Relaxed crystal structures

MnGaO3 (C2/m), relaxed in HSE06:
{"group": "C2/m", "cell": {"a": 13.445, "b": 2.961, "c": 5.681, "beta": 101.5}, "sites": [["Ga", "4i", 0.0869, 0, 0.2917], ["Mn", "4i", 0.3461, 0, 0.1797], ["O", "4i", 0.16, 0, 0.6069], ["O", "4i", 0.1662, 0, 0.0525], ["O", "4i", 0.4914, 0, 0.7499]]}

GaRhO3 (C2/m), relaxed in HSE06:
{"group": "C2/m", "cell": {"a": 12.363, "b": 3.108, "c": 5.828, "beta": 102.41}, "sites": [["Ga", "4i", 0.0888, 0, 0.3052], ["Rh", "4i", 0.3408, 0, 0.1706], ["O", "4i", 0.1641, 0, 0.6126], ["O", "4i", 0.1726, 0, 0.0689], ["O", "4i", 0.4912, 0, 0.75]]}

NiGa2O4 (P4122), relaxed in HSE06:
{"group": "P4_122", "cell": {"a": 5.846, "c": 8.252}, "sites": [["Ni", "4a", 0, 0.2448, 0], ["Ga", "4b", 0.5, 0.2421, 0], ["Ga", "4c", 0.2535, 0.2535, 0.375], ["O", "8d", 0.0106, 0.2587, 0.7505], ["O", "8d", 0.2589, 0.4864, 0.9901]]}

MnGa3O6 (P-1), relaxed in HSE06:
{"group": "P-1", "cell": {"a": 6.286, "b": 6.242, "c": 5.899, "alpha": 84.66, "beta": 101.99, "gamma": 75.75}, "sites": [["Ga", "2i", 0.1751, 0.9638, 0.2953], ["Ga", "2i", 0.1737, 0.465, 0.292], ["Mn", "2i", 0.68, 0.8431, 0.1816], ["Ga", "2i", 0.6817, 0.3523, 0.201], ["O", "2i", 0.321, 0.9014, 0.6033], ["O", "2i", 0.3127, 0.4117, 0.6081], ["O", "2i", 0.3537, 0.9239, 0.0761], ["O", "2i", 0.3519, 0.4333, 0.0792], ["O", "2i", 0.9911, 0.7403, 0.7599], ["O", "2i", 0.9963, 0.2384, 0.7599]]}

MnGaO3 (P-1), relaxed in HSE06:
{"group": "P-1", "cell": {"a": 6.248, "b": 5.964, "c": 3.151, "alpha": 83.26, "beta": 104.51, "gamma": 78.58}, "sites": [["Mn", "2i", 0.3182, 0.1845, 0.1853], ["Ga", "2i", 0.1754, 0.702, 0.5791], ["O", "2i", 0.0085, 0.7598, 0.9831], ["O", "2i", 0.3159, 0.3942, 0.6983], ["O", "2i", 0.3535, 0.9187, 0.6403]]}

MnGa2AlO6 (P-1), relaxed in HSE06:
{"group": "P-1", "cell": {"a": 6.204, "b": 6.13, "c": 5.811, "alpha": 86.31, "beta": 102.63, "gamma": 75.78}, "sites": [["Ga", "2i", 0.1793, 0.9568, 0.298], ["Ga", "2i", 0.1789, 0.458, 0.2971], ["Mn", "2i", 0.6797, 0.8364, 0.1806], ["Al", "2i", 0.6805, 0.3433, 0.1865], ["O", "2i", 0.3319, 0.8908, 0.6078], ["O", "2i", 0.3137, 0.4224, 0.6176], ["O", "2i", 0.3481, 0.9105, 0.0626], ["O", "2i", 0.3543, 0.4364, 0.0775], ["O", "2i", 0.9958, 0.7464, 0.759], ["O", "2i", -0.0022, 0.2444, 0.7586]]}

MnInGa2O6 (P-1), relaxed in HSE06:
{"group": "P-1", "cell": {"a": 6.779, "b": 6.224, "c": 5.82, "alpha": 89.86, "beta": 101.48, "gamma": 77.13}, "sites": [["Ga", "2i", 0.1752, 0.9637, 0.2888], ["Ga", "2i", 0.181, 0.4499, 0.2948], ["Mn", "2i", 0.6928, 0.8277, 0.181], ["In", "2i", 0.6904, 0.3241, 0.1874], ["O", "2i", 0.3106, 0.9488, 0.5982], ["O", "2i", 0.325, 0.3964, 0.603], ["O", "2i", 0.3296, 0.9393, 0.0548], ["O", "2i", 0.3447, 0.3954, 0.0642], ["O", "2i", 0.9819, 0.7509, 0.7572], ["O", "2i", -0.0398, 0.2622, 0.7421]]}

MnGaO3 (Ibca), relaxed in HSE06:
{"group": "Ibca", "cell": {"a": 9.359, "b": 9.354, "c": 9.297}, "sites": [["Ga", "8a", 0, 0, 0], ["Mn", "8c", 0.2834, 0, 0.25], ["Mn", "8d", 0.25, 0.2817, 0], ["Ga", "8e", 0, 0.25, 0.2902], ["O", "16f", 0.1299, 0.1441, 0.9214], ["O", "16f", 0.1421, 0.9079, 0.1345], ["O", "16f", 0.9166, 0.1254, 0.1483]]}

MnGaO3 (P21), relaxed in HSE06:
{"group": "P2_1", "cell": {"a": 5.109, "b": 9.4, "c": 8.736, "beta": 90.76}, "sites": [["Mn", "2a", 0.15, 0, 0.0267], ["Mn", "2a", 0.1797, 0.7833, 0.333], ["Mn", "2a", 0.327, 0.2771, 0.8462], ["Mn", "2a", 0.3352, 0.5009, 0.5243], ["Ga", "2a", 0.165, 0.1991, 0.359], ["Ga", "2a", 0.1749, 0.0018, 0.666], ["Ga", "2a", 0.3284, 0.5046, 0.1525], ["Ga", "2a", 0.3413, 0.6965, 0.8352], ["O", "2a", 0.0025, 0.6466, 0.8168], ["O", "2a", 0.0126, 0.0994, 0.8406], ["O", "2a", 0.0328, 0.6354, 0.477], ["O", "2a", 0.1542, 0.3631, 0.6806], ["O", "2a", 0.1668, 0.3987, 0.3507], ["O", "2a", 0.1701, 0.3969, 0.9922], ["O", "2a", 0.3101, 0.88, 0.1666], ["O", "2a", 0.3459, 0.9153, 0.5019], ["O", "2a", 0.359, 0.8928, 0.827], ["O", "2a", 0.4694, 0.1311, 0.9983], ["O", "2a", 0.4907, 0.6432, 0.2974], ["O", "2a", 0.4964, 0.6381, 0.6553]]}
